Relaxed surfaces of NiCo2Au2Pt4 (C2/m)

Miller indices refer to the conventional cell with roughly a = 4.8 Å, b = 8.3 Å, c = 6.7 Å, beta = 90.0°. A slab's termination, or an adsorbate's site, needn't be the most stable one. Unless it was free, the lattice is the bulk crystal's, which may come from another functional.

A (001) slab (4 Au, 4 Co, 2 Ni and 8 Pt atoms), relaxed in RPBE:
18
Lattice="4.84 0 0 2.42 4.225 0 0 0 25.1567" pbc="T T F"
Au 3.225 0 7.004
Pt 0.824 1.401 7.155
Pt 3.244 2.824 7.155
Ni 4.754 0 9.235
Co 2.45 1.534 9.232
Co 4.87 2.691 9.232
Au 1.611 0 11.325
Pt 4.03 1.415 11.343
Pt 1.61 2.81 11.343
Au 3.243 0 13.832
Pt 0.825 1.415 13.814
Pt 3.245 2.81 13.814
Ni 0.101 0 15.921
Co 2.404 1.534 15.925
Co 4.824 2.691 15.925
Pt 4.03 1.401 18.002
Pt 6.45 2.824 18.002
Au 1.63 0 18.153

A (001) slab with O added as an adsorbate (12 Au, 12 Co, 6 Ni, 1 O and 24 Pt atoms, net moment 0.1 μB), relaxed in RPBE with the first 27 atoms held:
55
Lattice="7.26 4.225 0 -7.26 4.225 0 0 0 25.1567" pbc="T T F"
Au -4.035 4.225 5.754
Au 0.805 4.225 5.754
Au 5.645 4.225 5.754
Pt 0.824 1.401 5.905
Pt -1.596 2.824 5.905
Pt 3.244 2.824 5.905
Pt -1.596 5.626 5.905
Pt 3.244 5.626 5.905
Pt 0.824 7.049 5.905
Co -2.39 1.534 7.982
Co 2.45 1.534 7.982
Co 0.03 2.691 7.982
Ni -2.506 4.225 7.985
Ni 2.334 4.225 7.985
Ni 7.174 4.225 7.985
Co 0.03 5.759 7.982
Co -2.39 6.916 7.982
Co 2.45 6.916 7.982
Pt -0.81 1.415 10.093
Pt -3.23 2.81 10.093
Pt 1.61 2.81 10.093
Au -5.649 4.225 10.075
Au -0.809 4.225 10.075
Au 4.031 4.225 10.075
Pt -3.23 5.64 10.093
Pt 1.61 5.64 10.093
Pt -0.81 7.035 10.093
Pt 0.829 1.414 12.57
Pt -1.596 2.807 12.557
Pt 3.248 2.812 12.559
Au -4.018 4.225 12.57
Au 0.82 4.225 12.571
Pt -1.596 5.643 12.557
Pt 3.248 5.638 12.559
Pt 0.829 7.036 12.57
Au 5.672 4.225 12.656
Co 2.452 1.528 14.691
Co -2.494 1.623 14.699
Co -0.023 2.696 14.67
Ni -7.072 4.225 14.707
Ni -2.344 4.225 14.673
Ni 2.494 4.225 14.657
Co -0.023 5.754 14.67
Co -2.494 6.827 14.699
Co 2.452 6.922 14.691
Pt -0.847 1.397 16.716
Pt 1.579 2.829 16.742
Pt 1.579 5.621 16.742
Pt -0.847 7.053 16.716
Pt -3.228 2.804 16.855
Au -0.783 4.225 16.885
Au 4.018 4.225 16.858
Pt -3.228 5.646 16.855
Au -5.743 4.225 16.969
O -3.859 4.225 18.231

A (001) slab with O2H added as an adsorbate (12 Au, 12 Co, 1 H, 6 Ni, 2 O and 24 Pt atoms, net moment 0.2 μB), relaxed in RPBE with the first 27 atoms held:
57
Lattice="7.26 4.225 0 -7.26 4.225 0 0 0 25.1567" pbc="T T F"
Au -4.035 4.225 5.754
Au 0.805 4.225 5.754
Au 5.645 4.225 5.754
Pt 0.824 1.401 5.905
Pt -1.596 2.824 5.905
Pt 3.244 2.824 5.905
Pt -1.596 5.626 5.905
Pt 3.244 5.626 5.905
Pt 0.824 7.049 5.905
Co -2.39 1.534 7.982
Co 2.45 1.534 7.982
Co 0.03 2.691 7.982
Ni -2.506 4.225 7.985
Ni 2.334 4.225 7.985
Ni 7.174 4.225 7.985
Co 0.03 5.759 7.982
Co -2.39 6.916 7.982
Co 2.45 6.916 7.982
Pt -0.81 1.415 10.093
Pt -3.23 2.81 10.093
Pt 1.61 2.81 10.093
Au -5.649 4.225 10.075
Au -0.809 4.225 10.075
Au 4.031 4.225 10.075
Pt -3.23 5.64 10.093
Pt 1.61 5.64 10.093
Pt -0.81 7.035 10.093
Pt 0.827 1.416 12.56
Pt -1.591 2.813 12.571
Pt 3.246 2.809 12.571
Au -4.016 4.224 12.605
Au 0.824 4.229 12.561
Au 5.666 4.224 12.586
Pt -1.593 5.64 12.56
Pt 3.25 5.63 12.585
Pt 0.832 7.036 12.566
Co -2.407 1.55 14.682
Co 2.371 1.592 14.706
Co 0.065 2.716 14.692
Ni -7.151 4.233 14.661
Ni -2.31 4.228 14.674
Ni 2.429 4.154 14.708
Co 0.006 5.741 14.676
Co -2.432 6.901 14.675
Co 2.415 6.893 14.686
Pt -0.801 1.401 16.741
Pt -0.795 7.05 16.748
Pt -3.214 2.826 16.764
Pt -3.201 5.619 16.756
Pt 1.624 5.643 16.768
Pt 1.651 2.831 16.893
Au -5.617 4.213 16.877
Au -0.781 4.23 16.893
Au 4.075 4.239 16.867
O 1.437 2.821 18.963
O 2.553 2.225 19.659
H 3.048 3.02 19.947

A (001) slab with O2H added as an adsorbate (12 Au, 12 Co, 1 H, 6 Ni, 2 O and 24 Pt atoms, net moment 0.2 μB), relaxed in RPBE with the first 27 atoms held:
57
Lattice="7.26 4.225 0 -7.26 4.225 0 0 0 25.1567" pbc="T T F"
Au -4.035 4.225 5.754
Au 0.805 4.225 5.754
Au 5.645 4.225 5.754
Pt 0.824 1.401 5.905
Pt -1.596 2.824 5.905
Pt 3.244 2.824 5.905
Pt -1.596 5.626 5.905
Pt 3.244 5.626 5.905
Pt 0.824 7.049 5.905
Co -2.39 1.534 7.982
Co 2.45 1.534 7.982
Co 0.03 2.691 7.982
Ni -2.506 4.225 7.985
Ni 2.334 4.225 7.985
Ni 7.174 4.225 7.985
Co 0.03 5.759 7.982
Co -2.39 6.916 7.982
Co 2.45 6.916 7.982
Pt -0.81 1.415 10.093
Pt -3.23 2.81 10.093
Pt 1.61 2.81 10.093
Au -5.649 4.225 10.075
Au -0.809 4.225 10.075
Au 4.031 4.225 10.075
Pt -3.23 5.64 10.093
Pt 1.61 5.64 10.093
Pt -0.81 7.035 10.093
Pt 0.826 1.408 12.563
Pt -1.594 2.805 12.567
Pt 3.249 2.806 12.565
Au -4.018 4.224 12.56
Au 0.826 4.22 12.584
Au 5.662 4.218 12.61
Pt -1.589 5.631 12.567
Pt 3.248 5.636 12.563
Pt 0.83 7.032 12.578
Co 2.432 1.508 14.678
Co -2.469 1.6 14.707
Co -0.014 2.677 14.673
Ni -7.155 4.217 14.671
Ni -2.389 4.172 14.682
Ni 2.527 4.222 14.662
Co -0.007 5.756 14.679
Co -2.441 6.862 14.689
Co 2.518 6.929 14.709
Pt -0.795 1.379 16.748
Pt 1.616 2.811 16.749
Pt 1.603 5.609 16.74
Pt -3.224 5.617 16.777
Pt -0.807 7.035 16.76
Pt -3.225 2.81 16.894
Au -5.643 4.217 16.883
Au -0.775 4.215 16.864
Au 4.053 4.202 16.883
O -3.227 2.829 18.966
O -3.125 4.166 19.529
H -4.036 4.297 19.863

A (001) slab (12 Au, 12 Co, 6 Ni and 24 Pt atoms), relaxed in RPBE with the first 27 atoms held:
54
Lattice="7.26 4.225 0 -7.26 4.225 0 0 0 25.1567" pbc="T T F"
Au -4.035 4.225 5.754
Au 0.805 4.225 5.754
Au 5.645 4.225 5.754
Pt 0.824 1.401 5.905
Pt -1.596 2.824 5.905
Pt 3.244 2.824 5.905
Pt -1.596 5.626 5.905
Pt 3.244 5.626 5.905
Pt 0.824 7.049 5.905
Co -2.39 1.534 7.982
Co 2.45 1.534 7.982
Co 0.03 2.691 7.982
Ni -2.506 4.225 7.985
Ni 2.334 4.225 7.985
Ni 7.174 4.225 7.985
Co 0.03 5.759 7.982
Co -2.39 6.916 7.982
Co 2.45 6.916 7.982
Pt -0.81 1.415 10.093
Pt -3.23 2.81 10.093
Pt 1.61 2.81 10.093
Au -5.649 4.225 10.075
Au -0.809 4.225 10.075
Au 4.031 4.225 10.075
Pt -3.23 5.64 10.093
Pt 1.61 5.64 10.093
Pt -0.81 7.035 10.093
Pt 0.82 1.401 12.568
Pt -1.6 2.796 12.567
Pt 3.24 2.797 12.567
Au -4.025 4.211 12.59
Au 0.817 4.211 12.592
Au 5.658 4.21 12.588
Pt -1.602 5.625 12.568
Pt 3.239 5.624 12.567
Pt 0.818 7.021 12.565
Co -2.439 1.503 14.683
Co 2.396 1.528 14.687
Co -0.024 2.667 14.691
Ni -7.164 4.205 14.68
Ni -2.318 4.208 14.674
Ni 2.514 4.205 14.682
Co -0.029 5.747 14.69
Co -2.442 6.905 14.688
Co 2.382 6.882 14.684
Pt -0.822 1.373 16.77
Pt -3.245 2.795 16.755
Pt 1.596 2.798 16.773
Pt -3.242 5.601 16.765
Pt 1.593 5.597 16.772
Pt -0.823 7.023 16.773
Au -5.644 4.197 16.917
Au -0.808 4.197 16.92
Au 4.034 4.197 16.925
